Relaxed surfaces of BaMg2Ag3 (Cmcm)

Miller indices refer to the conventional cell with roughly a = 11.4 Å, b = 9.0 Å, c = 6.0 Å. A slab's termination, or an adsorbate's site, needn't be the most stable one. Unless it was free, the lattice is the bulk crystal's, which may come from another functional.

A (110) slab (12 Ag, 4 Ba and 8 Mg atoms), relaxed in r2SCAN with the first 12 atoms held:
24
Lattice="5.9067 0 0 0 7.2203 0 0 0 28.8508" pbc="T T F"
Ba 1.477 6.228 6.823
Mg 2.96 2.586 7.38
Mg 5.9 2.586 7.38
Ag 4.43 0.395 8.296
Ag 4.43 4.802 8.272
Ag 1.477 3.997 9.322
Ag 1.477 1.195 9.434
Mg 0 6.211 10.32
Mg 2.953 6.211 10.32
Ba 4.43 2.612 11.04
Ag 1.477 4.472 12.098
Ag 4.43 5.827 12.647
Ba 1.477 0.443 13.711
Mg 2.957 4.104 14.423
Mg 5.903 4.104 14.423
Ag 4.43 1.903 15.318
Ag 4.43 6.315 15.392
Ag 1.477 2.659 16.385
Ag 1.477 5.455 16.472
Mg 0.007 0.5 17.329
Mg 2.946 0.5 17.329
Ba 4.43 4.089 18.065
Ag 1.477 6.315 19.205
Ag 4.43 7.104 19.552

A (110) slab with H2O added as an adsorbate (24 Ag, 8 Ba, 2 H, 16 Mg and 1 O atoms), relaxed in r2SCAN with the first 24 atoms held:
51
Lattice="5.9067 7.2203 0 -5.9067 7.2203 0 0 0 28.8508" pbc="T T F"
Ag -1.477 7.103 6.802
Ag 4.43 7.103 6.802
Ag -4.43 6.315 7.15
Ag 1.477 6.315 7.15
Ba -1.477 4.091 8.291
Ba -1.477 11.311 8.291
Mg 0.008 0.505 9.022
Mg -2.961 7.726 9.022
Mg 0.008 7.726 9.022
Mg 2.946 7.726 9.022
Ag -4.43 5.461 9.886
Ag 1.477 5.461 9.886
Ag 1.477 2.665 9.955
Ag 1.477 9.885 9.955
Ag -1.477 6.323 10.953
Ag 4.43 6.323 10.953
Ag -1.477 1.897 11.055
Ag -1.477 9.117 11.055
Mg -2.953 4.088 11.926
Mg 0 4.088 11.926
Mg 2.953 4.088 11.926
Mg 0 11.308 11.926
Ba -4.43 7.687 12.647
Ba 1.477 7.687 12.647
Ag -1.47 5.81 13.709
Ag 4.428 5.807 13.7
Ag 1.472 4.508 14.272
Ag 1.479 11.73 14.262
Ba -1.478 2.642 15.259
Ba -1.475 9.859 15.262
Mg -2.951 6.233 16.022
Mg -0.002 6.232 16.043
Mg 2.955 6.232 16.015
Mg -0.007 13.453 16.008
Ag -4.436 8.436 16.922
Ag 1.487 8.42 16.967
Ag 1.474 11.239 17.042
Ag 1.484 4.032 17.064
Ag -1.486 7.651 18.041
Ag 4.425 7.664 18.018
Ag -1.492 4.818 18.077
Ag -1.477 12.028 18.057
Mg -0.01 2.618 18.985
Mg -2.948 9.81 19.002
Mg -0.009 9.821 18.99
Mg 2.96 9.849 19.013
Ba -4.521 6.261 19.53
Ba 1.579 6.254 19.634
H -1.155 5.464 20.707
H -1.16 6.997 20.685
O -0.762 6.238 21.161

A (110) slab with NH3 added as an adsorbate (24 Ag, 8 Ba, 3 H, 16 Mg and 1 N atoms), relaxed in r2SCAN with the first 24 atoms held:
52
Lattice="5.9067 7.2203 0 -5.9067 7.2203 0 0 0 28.8508" pbc="T T F"
Ba -4.43 6.228 6.823
Ba 1.477 6.228 6.823
Mg -0.007 2.586 7.38
Mg -2.947 9.806 7.38
Mg -0.007 9.806 7.38
Mg 2.96 9.806 7.38
Ag -1.477 4.802 8.272
Ag -1.477 7.616 8.296
Ag 4.43 7.616 8.296
Ag -1.477 12.022 8.272
Ag 1.477 3.997 9.322
Ag 1.477 11.218 9.322
Ag -4.43 8.415 9.434
Ag 1.477 8.415 9.434
Mg -2.953 6.211 10.32
Mg 0 6.211 10.32
Mg 2.953 6.211 10.32
Mg 0 13.432 10.32
Ba -1.477 2.612 11.04
Ba -1.477 9.832 11.04
Ag 1.477 4.472 12.098
Ag 1.477 11.692 12.098
Ag -1.477 5.827 12.647
Ag 4.43 5.827 12.647
Ba -4.432 7.651 13.732
Ba 1.48 7.651 13.733
Mg -2.954 4.093 14.418
Mg -0.002 4.087 14.416
Mg 2.955 4.097 14.422
Mg -0.005 11.307 14.416
Ag -1.479 1.9 15.337
Ag -1.483 9.127 15.349
Ag -1.469 6.313 15.397
Ag 4.438 6.313 15.408
Ag 1.48 2.654 16.397
Ag 1.473 9.874 16.394
Ag -4.448 5.455 16.485
Ag 1.473 5.456 16.488
Mg -2.96 7.706 17.348
Mg 0.009 0.508 17.37
Mg 0.002 7.724 17.354
Mg 2.943 7.716 17.364
Ba -1.494 4.078 18.061
Ba -1.492 11.299 18.165
Ag 1.438 6.338 19.24
Ag -4.41 6.352 19.243
Ag -1.473 7.024 19.579
Ag 4.431 7.143 19.592
H -3.092 9.489 20.453
N -2.631 10.38 20.629
H 2.552 3.821 20.897
H -2.043 10.24 21.445

A (110) slab with NH3 added as an adsorbate (24 Ag, 8 Ba, 3 H, 16 Mg and 1 N atoms), relaxed in r2SCAN with the first 24 atoms held:
52
Lattice="5.9067 7.2203 0 -5.9067 7.2203 0 0 0 28.8508" pbc="T T F"
Ag -1.477 7.103 6.802
Ag 4.43 7.103 6.802
Ag -4.43 6.315 7.15
Ag 1.477 6.315 7.15
Ba -1.477 4.091 8.291
Ba -1.477 11.311 8.291
Mg 0.008 0.505 9.022
Mg -2.961 7.726 9.022
Mg 0.008 7.726 9.022
Mg 2.946 7.726 9.022
Ag -4.43 5.461 9.886
Ag 1.477 5.461 9.886
Ag 1.477 2.665 9.955
Ag 1.477 9.885 9.955
Ag -1.477 6.323 10.953
Ag 4.43 6.323 10.953
Ag -1.477 1.897 11.055
Ag -1.477 9.117 11.055
Mg -2.953 4.088 11.926
Mg 0 4.088 11.926
Mg 2.953 4.088 11.926
Mg 0 11.308 11.926
Ba -4.43 7.687 12.647
Ba 1.477 7.687 12.647
Ag -1.472 5.808 13.709
Ag 4.43 5.803 13.7
Ag 1.472 4.5 14.27
Ag 1.477 11.726 14.262
Ba -1.477 2.642 15.269
Ba -1.474 9.853 15.272
Mg -2.949 6.228 16.023
Mg -0.003 6.228 16.039
Mg 2.953 6.228 16.01
Mg -0.009 13.449 16.009
Ag -4.433 8.43 16.919
Ag 1.487 8.422 16.951
Ag 1.476 11.235 17.041
Ag 1.486 4.021 17.057
Ag 4.416 7.659 18.018
Ag -1.487 4.82 18.091
Ag -1.483 7.644 18.052
Ag -1.487 12.027 18.06
Mg -0.011 2.606 18.99
Mg -2.95 9.81 19.013
Mg -0.01 9.825 18.995
Mg 2.957 9.843 19.021
Ba -4.504 6.259 19.506
Ba 1.517 6.254 19.61
H -1.002 5.381 21.387
H -1.011 7.011 21.43
N -0.468 6.192 21.696
H -0.427 6.164 22.709
